Relaxed structures from a DFT study of the reaction O-SiH3* + H2O → O-SiH2(OH)* + H2 (co-reactant's ligand exchange; following O-H* + SiH3(NiPr2) → O-SiH3* + HNiPr2; the grafted Si is bonded to one O of the surface) on amorphous SiO2 with 4.1 OH per nm²

They can include metastable forms and reference structures, such as a clean host or a free molecule. Learned potentials proposed many of the starting structures, and made any amorphous part.

A slab (H14O61Si30), relaxed in r2SCAN+rVV10 with the first 34 atoms held:
105
Lattice="12.0481 0 0 -0.1842 12.0409 0 0 0 25" pbc="T T F"
H 6.495 8.504 6
H 1.397 2.37 6.221
H 5.891 4.253 6.189
H 11.44 11.547 6.236
O 0.269 11.59 6.618
O 0.771 2.226 6.933
O 8.161 3.645 7.092
H 10.634 4.226 7.212
Si 6.606 3.958 7.436
Si 6.571 8.685 7.449
Si 0.771 0.764 7.654
O 7.192 10.182 7.744
H 2.94 4.14 7.884
Si 9.444 3.98 8.027
O 5.941 2.668 8.148
O 7.549 7.546 8.092
O 5.076 8.57 8.086
O 2.237 0.405 8.21
O 6.488 5.182 8.481
O 9.145 0.083 8.704
O 11.695 0.874 8.784
O 9.067 5.368 8.81
O 3.884 10.753 8.875
O 9.703 2.679 8.951
Si 7.654 6.183 8.968
Si 7.948 10.878 9
Si 3.326 0.06 9.346
Si 10.2 1.178 9.301
Si 4.285 9.267 9.312
O 8.806 9.659 9.647
O 2.968 8.441 9.835
O 6.863 11.426 10.101
O 5.329 9.28 10.562
O 2.308 11.819 10.685
Si 3.01 4.296 9.331
O 3.007 5.892 9.459
O 4.471 1.165 9.661
Si 5.363 2.517 9.668
O 4.38 3.747 9.987
O 1.803 3.596 10.159
O 7.322 6.421 10.535
Si 2.852 7.02 10.573
O 6.528 2.632 10.806
O 10.349 1.093 10.902
Si 9.2 9.473 11.214
O 1.411 6.787 11.286
O 10.688 9.994 11.491
O 11.73 3.27 11.563
O 4.138 7.027 11.575
Si 1.299 3.311 11.675
O 9.001 7.961 11.716
Si 7.108 11.489 11.704
O 9.044 3.179 11.782
Si 10.452 2.356 11.92
Si 4.962 8.4 11.911
O 7.957 0.865 12.033
Si 7.607 2.439 12.003
Si 7.657 7.081 11.967
Si 2.015 0.283 12.142
O 8.189 10.368 12.103
O 1.955 1.917 12.22
O 0.339 11.786 12.37
O 6.409 7.997 12.492
O 1.691 4.571 12.653
O 5.869 11.315 12.728
Si 1.182 6.122 12.753
O 3.966 9.256 12.846
Si 11.441 10.566 12.801
O 7.94 6.04 13.163
O 0.254 9.307 13.334
O 2.771 11.626 13.268
O 10.718 1.809 13.409
O 11.719 6.149 13.357
O 7.122 2.759 13.517
O 1.973 7.168 13.727
O 10.387 11.203 13.88
Si 3.372 10.277 13.954
Si 1.181 8.457 14.363
Si 5.954 11.267 14.38
Si 10.3 0.668 14.471
H 8.016 10.397 14.508
Si 8.249 6.431 14.726
O 9.701 7.177 14.745
O 8.735 0.91 14.789
Si 7.383 1.831 14.846
Si 11.201 6.62 14.847
O 6.217 0.725 14.947
O 2.285 9.504 14.883
O 7.133 10.256 14.868
O 4.575 10.669 14.939
H 7.023 8.289 15.154
O 7.112 7.352 15.379
O 0.149 7.783 15.419
O 8.366 5.065 15.602
O 11.169 0.829 15.813
H 9.254 4.865 15.949
O 11.116 5.36 15.864
H 7.542 3.698 16.009
O 7.367 2.741 16.171
H 11.872 4.848 16.156
H 9.039 2.61 17.038
H 0.371 2.676 17.019
Si 11.202 1.835 17.11
O 9.967 2.892 17.096
H 11.221 0.981 18.314

A slab (H14O61Si30), relaxed in r2SCAN+rVV10 with the first 34 atoms held:
105
Lattice="12.0481 0 0 -0.1842 12.0409 0 0 0 25" pbc="T T F"
H 6.495 8.504 6
H 1.397 2.37 6.221
H 5.891 4.253 6.189
H 11.44 11.547 6.236
O 0.269 11.59 6.618
O 0.771 2.226 6.933
O 8.161 3.645 7.092
H 10.634 4.226 7.212
Si 6.606 3.958 7.436
Si 6.571 8.685 7.449
Si 0.771 0.764 7.654
O 7.192 10.182 7.744
H 2.94 4.14 7.884
Si 9.444 3.98 8.027
O 5.941 2.668 8.148
O 7.549 7.546 8.092
O 5.076 8.57 8.086
O 2.237 0.405 8.21
O 6.488 5.182 8.481
O 9.145 0.083 8.704
O 11.695 0.874 8.784
O 9.067 5.368 8.81
O 3.884 10.753 8.875
O 9.703 2.679 8.951
Si 7.654 6.183 8.968
Si 7.948 10.878 9
Si 3.326 0.06 9.346
Si 10.2 1.178 9.301
Si 4.285 9.267 9.312
O 8.806 9.659 9.647
O 2.968 8.441 9.835
O 6.863 11.426 10.101
O 5.329 9.28 10.562
O 2.308 11.819 10.685
Si 3.011 4.296 9.33
O 2.999 5.89 9.472
O 4.472 1.166 9.663
Si 5.363 2.519 9.668
O 4.385 3.753 9.986
O 1.81 3.574 10.147
O 7.34 6.416 10.543
Si 2.839 7.023 10.582
O 6.531 2.641 10.806
O 10.357 1.09 10.9
Si 9.194 9.48 11.216
O 1.4 6.791 11.294
O 10.688 9.992 11.471
O 11.748 3.263 11.562
O 4.125 7.036 11.585
O 9.066 3.192 11.746
Si 1.317 3.306 11.67
O 9.005 7.971 11.734
Si 7.108 11.502 11.706
Si 10.466 2.358 11.908
Si 4.958 8.404 11.913
O 7.976 0.876 12.014
Si 7.634 2.449 11.979
Si 7.661 7.09 11.972
Si 2.009 0.283 12.137
O 8.176 10.372 12.101
O 1.97 1.914 12.223
O 0.323 11.802 12.336
O 6.405 7.998 12.482
O 1.719 4.568 12.63
O 5.862 11.384 12.739
Si 1.168 6.103 12.756
Si 11.463 10.553 12.769
O 3.991 9.268 12.87
O 7.942 6.079 13.199
O 11.704 6.107 13.349
O 0.297 9.311 13.288
O 2.736 11.608 13.271
O 10.701 1.811 13.404
O 7.202 2.777 13.51
O 1.956 7.145 13.738
O 10.42 11.175 13.864
Si 3.351 10.272 13.968
Si 10.343 0.635 14.446
Si 1.151 8.433 14.36
Si 5.915 11.371 14.391
O 8.761 0.815 14.771
Si 7.483 1.843 14.826
Si 8.147 6.509 14.765
Si 11.309 6.411 14.931
O 2.276 9.472 14.889
O 7.13 10.413 14.907
O 4.545 10.745 14.939
H 8.005 10.814 14.852
O 6.23 0.831 14.965
O 9.726 6.665 15.017
H 7.3 8.699 15
O 7.302 7.764 15.271
O 0.069 7.779 15.372
O 7.531 5.317 15.724
O 11.219 0.793 15.781
H 7.576 3.765 15.943
O 11.793 5.221 15.884
O 7.704 2.793 16.107
H 11.187 4.523 16.196
H 6.866 5.678 16.319
H 9.38 2.991 16.703
O 10.344 3.113 16.826
Si 11.259 1.778 17.093
H 0.589 2.254 17.291
H 10.743 1.006 18.242

A slab (H14O61Si30), relaxed in r2SCAN+rVV10 with the first 34 atoms held:
105
Lattice="12.0481 0 0 -0.1842 12.0409 0 0 0 25" pbc="T T F"
H 6.495 8.504 6
H 1.397 2.37 6.221
H 5.891 4.253 6.189
H 11.44 11.547 6.236
O 0.269 11.59 6.618
O 0.771 2.226 6.933
O 8.161 3.645 7.092
H 10.634 4.226 7.212
Si 6.606 3.958 7.436
Si 6.571 8.685 7.449
Si 0.771 0.764 7.654
O 7.192 10.182 7.744
H 2.94 4.14 7.884
Si 9.444 3.98 8.027
O 5.941 2.668 8.148
O 7.549 7.546 8.092
O 5.076 8.57 8.086
O 2.237 0.405 8.21
O 6.488 5.182 8.481
O 9.145 0.083 8.704
O 11.695 0.874 8.784
O 9.067 5.368 8.81
O 3.884 10.753 8.875
O 9.703 2.679 8.951
Si 7.654 6.183 8.968
Si 7.948 10.878 9
Si 3.326 0.06 9.346
Si 10.2 1.178 9.301
Si 4.285 9.267 9.312
O 8.806 9.659 9.647
O 2.968 8.441 9.835
O 6.863 11.426 10.101
O 5.329 9.28 10.562
O 2.308 11.819 10.685
Si 3.011 4.296 9.33
O 2.998 5.89 9.472
O 4.472 1.166 9.663
Si 5.363 2.519 9.668
O 4.385 3.753 9.986
O 1.81 3.573 10.147
O 7.34 6.416 10.543
Si 2.838 7.023 10.582
O 6.531 2.641 10.806
O 10.356 1.09 10.9
Si 9.194 9.48 11.216
O 1.4 6.792 11.294
O 10.688 9.992 11.47
O 11.748 3.263 11.562
O 4.125 7.036 11.584
O 9.066 3.191 11.747
Si 1.316 3.306 11.67
O 9.004 7.971 11.735
Si 7.108 11.501 11.706
Si 10.466 2.357 11.909
Si 4.958 8.404 11.913
O 7.975 0.875 12.014
Si 7.634 2.449 11.979
Si 7.661 7.09 11.972
Si 2.009 0.283 12.137
O 8.176 10.371 12.101
O 1.97 1.914 12.223
O 0.323 11.802 12.336
O 6.406 7.999 12.482
O 1.718 4.568 12.63
O 5.862 11.383 12.738
Si 1.168 6.103 12.756
Si 11.463 10.553 12.768
O 3.99 9.267 12.87
O 7.94 6.079 13.199
O 11.704 6.107 13.349
O 0.298 9.311 13.287
O 2.736 11.608 13.271
O 10.702 1.81 13.404
O 7.201 2.776 13.511
O 1.955 7.145 13.739
O 10.419 11.174 13.863
Si 3.351 10.271 13.968
Si 10.343 0.634 14.445
Si 1.151 8.433 14.36
Si 5.915 11.369 14.39
O 8.762 0.815 14.769
Si 7.483 1.841 14.827
Si 8.145 6.509 14.765
H 8.009 10.798 14.83
Si 11.308 6.414 14.93
O 2.276 9.472 14.889
O 7.129 10.409 14.903
O 4.546 10.743 14.938
O 6.231 0.828 14.965
O 9.724 6.668 15.015
H 7.294 8.696 15.001
O 7.298 7.761 15.272
O 0.067 7.781 15.371
O 7.533 5.315 15.724
O 11.219 0.79 15.781
H 7.576 3.761 15.945
O 11.79 5.224 15.884
O 7.702 2.789 16.108
H 11.185 4.525 16.196
H 6.872 5.676 16.323
H 9.384 2.988 16.705
O 10.347 3.113 16.824
Si 11.27 1.781 17.088
H 0.6 2.264 17.269
H 10.77 1.012 18.246
